Relaxed structures from a DFT study of N on O's site in amorphous InGaZnO4

They can include metastable forms and reference structures, such as a clean host or a free molecule. Learned potentials proposed many of the starting structures, and made any amorphous part.

A periodic cell (Ga24In24NO95Zn24, charge -1), relaxed in HSE06:
168
Lattice="12.9229 0 0 0 12.9229 0 0 0 12.9229" pbc="T T T"
O 5.808 0.732 0.104
Ga 11.21 1.976 0.066
O 8.508 8.374 0.057
O 9.689 2.968 0.166
Ga 7.016 5.043 0.199
Ga 12.83 10.675 0.225
In 3.801 0.421 0.642
O 8.83 5.561 0.615
O 1.564 3.983 0.652
O 11.216 9.938 0.697
O 10.888 0.221 0.916
Ga 9.69 7.163 0.93
O 6.467 10.444 1.035
Ga 3.336 4.196 1.199
O 4.718 8.069 1.337
In 6.784 8.395 1.253
O 3.441 11.107 1.284
O 8.095 12.876 1.419
Ga 0.078 0.649 1.642
O 0.304 11.738 1.641
O 12.098 2.35 1.697
O 6.94 3.874 1.687
Ga 1.78 6.953 1.833
O 2.011 0.857 1.867
Zn 6.605 1.072 1.86
In 9.184 3.972 1.947
In 12.826 4.353 1.949
Ga 5.139 11.054 2.087
O 3.184 5.82 2.223
Ga 9.662 12.882 2.293
O 10.41 7.681 2.505
Zn 2.067 11.75 2.491
O 4.995 12.836 2.482
Zn 10.92 9.604 2.579
O 2.247 8.522 2.692
O 3.632 3.266 2.775
O 0.371 6.274 2.809
O 7.236 7.229 2.831
O 10.965 4.499 2.936
Ga 4.062 8.401 2.982
O 10.27 11.432 3.241
O 9.607 1.449 3.42
O 4.919 9.956 3.516
O 12.699 0.702 3.576
In 2.082 2.113 3.632
Ga 6.744 3.694 3.568
O 6.52 1.841 3.682
Zn 3.834 4.973 3.845
Zn 11.104 6.342 3.75
In 11.451 2.389 3.852
O 0.507 3.42 3.865
O 8.485 4.228 3.905
O 12.279 9.765 4.074
Zn 1.319 9.373 4.177
Zn 5.034 0.624 4.327
O 5.698 4.946 4.323
Ga 6.33 6.69 4.28
O 1.661 11.288 4.273
O 4.596 7.428 4.424
In 12.438 11.877 4.572
Zn 0.984 6.284 4.741
O 8.005 9.809 4.739
O 3.216 0.99 4.838
Zn 8.156 1.323 4.771
Zn 9.225 11.275 4.856
Zn 6.047 10.211 5.057
O 2.734 5.478 5.39
O 10.293 7.576 5.371
O 12.223 5.678 5.461
Zn 9.279 3.928 5.648
O 1.54 8.004 5.561
Ga 8.598 8.323 5.622
Zn 11.602 8.947 5.639
O 5.087 12.05 5.604
O 7.167 7.186 5.831
O 11.063 2.934 5.855
Zn 12.867 3.872 5.934
Zn 3.397 7.351 5.913
In 2.743 12.226 5.947
O 8.14 12.598 5.868
O 7.803 2.739 6.025
O 10.861 11.769 6.032
O 1.706 3.002 6.413
O 0.633 12.766 6.409
Ga 2.864 4.352 6.839
Zn 10.954 6.225 6.819
O 2.553 10.408 6.876
Zn 6.47 12.05 6.947
O 5.938 9.853 6.973
Zn 1.261 9.057 7.239
O 4.525 3.738 7.329
O 12.306 9.607 7.272
O 9.687 4.823 7.433
O 8.713 8.72 7.443
In 9.405 12.478 7.578
Ga 7.646 2.235 7.73
O 4.095 7.757 7.688
Zn 4.155 9.879 7.683
In 0.995 1.563 7.775
In 6.644 8.09 7.817
In 12.35 11.688 7.759
O 2.936 0.592 7.871
O 6.257 1.029 7.939
O 12.754 3.544 8.117
O 9.278 1.514 8.208
In 10.841 2.853 8.22
O 2.29 5.391 8.273
In 4.427 1.952 8.364
O 11.342 7.206 8.386
O 12.038 0.889 8.548
Zn 5.742 4.636 8.623
O 6.88 6.192 8.636
In 10.411 9.112 8.583
O 7.613 11.849 8.652
Ga 8.492 5.198 8.822
O 10.508 11.231 8.781
O 7.468 3.631 8.896
Ga 2.954 7.009 8.915
O 1.429 8.071 8.98
Zn 0.783 4.656 9.279
O 4.125 10.84 9.366
O 0.843 11.686 9.425
Ga 12.678 7.527 9.587
In 2.886 12.5 9.821
Ga 6.48 12.921 9.763
O 6.343 8.715 9.9
O 4.694 3.549 10.022
O 4.754 0.765 10.091
O 1.522 1.434 10.077
O 10.273 3.72 10.13
Zn 8.196 10.725 10.157
O 9.082 9.009 10.269
O 11.896 9.045 10.278
O 8.968 6.038 10.389
In 12.606 0.374 10.52
O 12.801 5.948 10.518
O 3.756 6.496 10.484
Ga 5.246 10.049 10.57
Zn 0.584 10.153 10.565
O 7.386 1.243 10.745
O 1.856 4.29 10.966
Ga 3.686 4.711 10.974
In 7.688 7.537 11.024
O 6.441 11.414 11.004
In 8.805 2.636 11.137
O 10.556 1.105 11.331
In 10.737 5.404 11.384
In 5.62 2.236 11.585
O 11.976 11.636 11.66
O 7.075 3.751 11.828
In 10.371 9.228 11.898
O 4.181 9.296 11.851
O 9.041 11.231 11.917
O 2.977 12.255 11.901
In 1.73 2.403 11.973
Ga 0.844 5.426 12.186
Ga 10.368 12.373 12.205
N 1.224 9.724 12.304
O 10.842 7.216 12.4
O 0.065 1.322 12.485
O 6.373 6.718 12.499
In 4.101 7.219 12.489
Ga 2.868 10.464 12.525
O 3.654 2.38 12.685
O 4.262 5.009 12.707
O 12.167 4.7 12.786
Zn 7.268 11.874 12.845
O 1.855 6.79 12.91
